Relaxed structures: P-3m1 Cs2PtC2(10-10) on P-3m1 MgBe2N2(0001)

1 cell of Cs2PtC2(10-10) on 4 of MgBe2N2(0001), with [0001] along [1-100]; the film is strained by +4.2% and −2.1% in the plane and −1.0% along its normal. The learned potential PET-MAD placed the film on the substrate, for up to three pairs of terminations. DFT then relaxed up to 6 Å on each side of the interface, with the rest of the substrate held and the rest of the film rigid, and the same atoms of each slab alone.

The interface (32 Be, 10 C, 10 Cs, 16 Mg, 32 N and 5 Pt atoms), relaxed in r2SCAN+rVV10:
105
Lattice="0 5.0874 0 -5.8744 0 0 0 0 57.6" pbc="T T F"
Be -4.403 0.849 6.665
Be -1.466 0.849 6.665
Be -5.872 3.392 6.665
Be -2.935 3.392 6.665
N -5.872 1.696 7.013
N -2.935 1.696 7.013
N -4.404 4.24 7.013
N -1.466 4.24 7.013
Mg -5.869 0.002 8.46
Mg -2.932 0.002 8.46
Mg -4.4 2.545 8.46
Mg -1.463 2.545 8.46
N -4.402 0.849 9.861
N -1.465 0.849 9.861
N -5.87 3.393 9.861
N -2.933 3.393 9.861
Be -5.872 1.697 10.333
Be -2.934 1.697 10.333
Be -4.403 4.241 10.333
Be -1.466 4.241 10.333
Be -4.406 0.848 11.624
Be -1.469 0.848 11.624
Be -2.937 3.392 11.624
Be 0 3.392 11.624
N -2.937 1.696 12.104
N 0 1.696 12.104
N -4.406 4.239 12.104
N -1.469 4.239 12.104
Mg -2.937 0 13.501
Mg 0 0 13.501
Mg -4.406 2.544 13.501
Mg -1.469 2.544 13.501
N -4.406 0.848 14.897
N -1.469 0.848 14.897
N -2.937 3.392 14.897
N 0 3.392 14.897
Be -2.937 1.696 15.377
Be 0 1.696 15.377
Be -4.406 4.239 15.377
Be -1.469 4.239 15.377
Be -4.406 0.848 16.678
Be -1.469 0.848 16.678
Be -2.937 3.392 16.678
Be 0 3.392 16.678
N -2.937 1.696 17.157
N 0 1.696 17.157
N -4.406 4.239 17.157
N -1.469 4.239 17.157
Mg -2.937 0 18.554
Mg 0 0 18.554
Mg -4.406 2.544 18.554
Mg -1.469 2.544 18.554
N -4.406 0.848 19.951
N -1.469 0.848 19.951
N -2.937 3.392 19.951
N 0 3.392 19.951
Be -2.937 1.696 20.43
Be 0 1.696 20.43
Be -4.406 4.239 20.43
Be -1.469 4.239 20.43
Be -4.405 0.847 21.727
Be -1.47 0.847 21.727
Be -2.937 3.392 21.728
Be 0 3.393 21.727
N -2.937 1.697 22.208
N 0 1.695 22.204
N -4.405 4.24 22.205
N -1.469 4.24 22.205
Mg 0 0.005 23.61
Mg -4.414 2.544 23.608
Mg -1.46 2.544 23.608
Mg -2.937 5.086 23.616
N 0 3.393 25.035
N -4.403 0.85 25.073
N -1.471 0.85 25.073
N -2.937 3.397 25.077
Be -2.937 1.708 25.39
Be 0 1.702 25.436
Be -4.423 4.234 25.407
Be -1.452 4.234 25.408
Cs -2.943 0.291 28.47
C -0.005 0.448 29.83
C -0.006 1.71 29.825
Pt -0.006 3.622 29.838
Cs -2.939 2.591 31.51
Cs -5.87 0.366 33.049
C -2.955 0.977 34.664
C -2.78 2.223 34.685
Pt -2.872 4.145 34.675
Cs -5.769 2.704 36.28
Cs -2.892 0.481 37.908
C -0.018 0.977 39.499
C -5.718 2.223 39.52
Pt -5.809 4.145 39.51
Cs -2.832 2.704 41.115
Cs -5.829 0.481 42.743
C -2.955 0.977 44.334
Pt -2.872 4.145 44.345
C -2.78 2.223 44.355
Cs -5.769 2.704 45.95
Cs -2.83 0.543 47.519
C -5.763 1.601 49.19
C -5.767 2.862 49.178
Pt -5.77 4.776 49.204
Cs -2.818 2.769 50.719

The strained slab of P-3m1 Cs2PtC2(10-10) alone (10 C, 10 Cs and 5 Pt atoms), relaxed in r2SCAN+rVV10:
25
Lattice="0 5.0874 0 -5.8744 0 0 0 0 35.84" pbc="T T F"
Cs -3.051 0.205 6.784
C -0.102 0.184 8.211
C -0.1 1.447 8.21
Pt -0.097 3.36 8.223
Cs -3.002 2.505 9.906
Cs -0.018 0.309 11.425
C -2.948 0.967 13.042
C -2.774 2.213 13.062
Pt -2.865 4.135 13.052
Cs -5.763 2.694 14.657
Cs -2.885 0.47 16.285
C -0.011 0.967 17.877
C -5.711 2.213 17.897
Pt -5.803 4.135 17.887
Cs -2.825 2.694 19.492
Cs -5.822 0.47 21.12
C -2.948 0.967 22.712
C -2.774 2.213 22.732
Pt -2.865 4.135 22.722
Cs -5.763 2.694 24.327
Cs -2.823 0.533 25.897
C -5.757 1.591 27.567
C -5.761 2.851 27.556
Pt -5.764 4.766 27.582
Cs -2.812 2.759 29.097
